Relaxed crystal structures

PbGeS3 (P21/c), relaxed in PBE:
{"group": "P2_1/c", "cell": {"a": 8.363, "b": 10.746, "c": 6.973, "beta": 108.58}, "sites": [["Pb", "4e", 0.1149, 0.9275, 0.3011], ["Ge", "4e", 0.7147, 0.7851, 0.2902], ["S", "4e", 0.5386, 0.7697, 0.4791], ["S", "4e", 0.9497, 0.6728, 0.3718], ["S", "4e", 0.7904, -0.0166, 0.2793]]}

Li2PbGeS4 (I-42m), relaxed in PBE:
{"group": "I-42m", "cell": {"a": 6.541, "c": 7.986}, "sites": [["Pb", "2a", 0, 0, 0], ["Ge", "2b", 0, 0, 0.5], ["Li", "4d", 0, 0.5, 0.25], ["S", "8i", 0.1979, 0.1979, 0.3384]]}

PbSeS6 (C2), relaxed in PBE:
{"group": "C2", "cell": {"a": 7.905, "b": 5.142, "c": 12.243, "beta": 99.75}, "sites": [["Pb", "2a", 0, 0.03, 0], ["S", "4c", 0.3726, -0.0862, 0.1194], ["S", "4c", 0.3437, 0.661, 0.2501], ["S", "4c", 0.5579, 0.6963, 0.3696], ["Se", "2b", 0.5, -0.0247, 0.5]]}

PbAs2S4 (P1), relaxed in PBE:
{"group": "P1", "cell": {"a": 5.817, "b": 5.688, "c": 7.191, "alpha": 109.53, "beta": 108.56, "gamma": 89.05}, "sites": [["Pb", "1a", 0.942, 0.214, 0.467], ["As", "1a", 0.2435, 0.0611, 0.0424], ["As", "1a", 0.8268, 0.5665, 0.0485], ["S", "1a", 0.831, 0.9593, 0.9977], ["S", "1a", 0.1717, 0.4318, 0.9513], ["S", "1a", 0.412, 0.1936, 0.3825], ["S", "1a", 0.9637, 0.6799, 0.3906]]}

PbAs2S12 (P1), relaxed in PBE:
{"group": "P1", "cell": {"a": 6.034, "b": 5.739, "c": 14.549, "alpha": 97.72, "beta": 93.73, "gamma": 90.22}, "sites": [["Pb", "1a", 0.717, 0.068, 0.208], ["As", "1a", 0.1783, 0.0464, 0.0246], ["As", "1a", 0.7784, 0.5247, 0.0335], ["S", "1a", 0.7941, 0.9409, 0.017], ["S", "1a", 0.1264, 0.4254, 0.9847], ["S", "1a", 0.2574, 0.0818, 0.1756], ["S", "1a", 0.8071, 0.5432, 0.186], ["S", "1a", 0.5244, 0.1624, 0.4423], ["S", "1a", 0.8476, 0.1076, 0.4921], ["S", "1a", 0.8371, 0.9463, 0.6105], ["S", "1a", 0.8825, 0.1883, 0.7293], ["S", "1a", 0.5738, 0.2779, 0.7764], ["S", "1a", 0.4783, 0.5858, 0.7271], ["S", "1a", 0.2694, 0.5031, 0.6085], ["S", "1a", 0.4388, 0.5047, 0.4896]]}

PbSeS12 (Cm), relaxed in PBE:
{"group": "Cm", "cell": {"a": 8.236, "b": 8.873, "c": 14.583, "beta": 117.83}, "sites": [["Pb", "2a", 0.102, 0, 0.207], ["Se", "2a", 0.0763, 0, 0.993], ["S", "4b", 0.3223, 0.2934, 0.166], ["S", "4b", 0.2344, 0.2176, 0.0172], ["S", "2a", -0.0034, 0, 0.4138], ["S", "4b", 0.1597, 0.1916, 0.469], ["S", "4b", 0.1527, 0.2662, 0.6014], ["S", "4b", 0.3782, 0.1888, 0.7338], ["S", "2a", 0.303, 0, 0.7877]]}

PbTeS11 (P1), relaxed in PBE:
{"group": "P1", "cell": {"a": 6.879, "b": 6.924, "c": 10.86, "alpha": 86.91, "beta": 95.35, "gamma": 115.74}, "sites": [["Pb", "1a", 0.667, 0.333, 0.128], ["Te", "1a", 0.002, -0.0363, 0.0787], ["S", "1a", 0.3308, 0.0383, -0.0126], ["S", "1a", 0.9355, 0.2555, -0.0081], ["S", "1a", 0.7556, 0.6658, -0.041], ["S", "1a", 0.3365, 0.631, 0.2703], ["S", "1a", 0.5959, 0.8726, 0.3656], ["S", "1a", 0.492, -0.0138, 0.5074], ["S", "1a", 0.5365, 0.8443, 0.6733], ["S", "1a", 0.2419, 0.6017, 0.7146], ["S", "1a", 0.2274, 0.3154, 0.658], ["S", "1a", 0.0733, 0.2498, 0.4824], ["S", "1a", 0.3012, 0.3413, 0.3521]]}
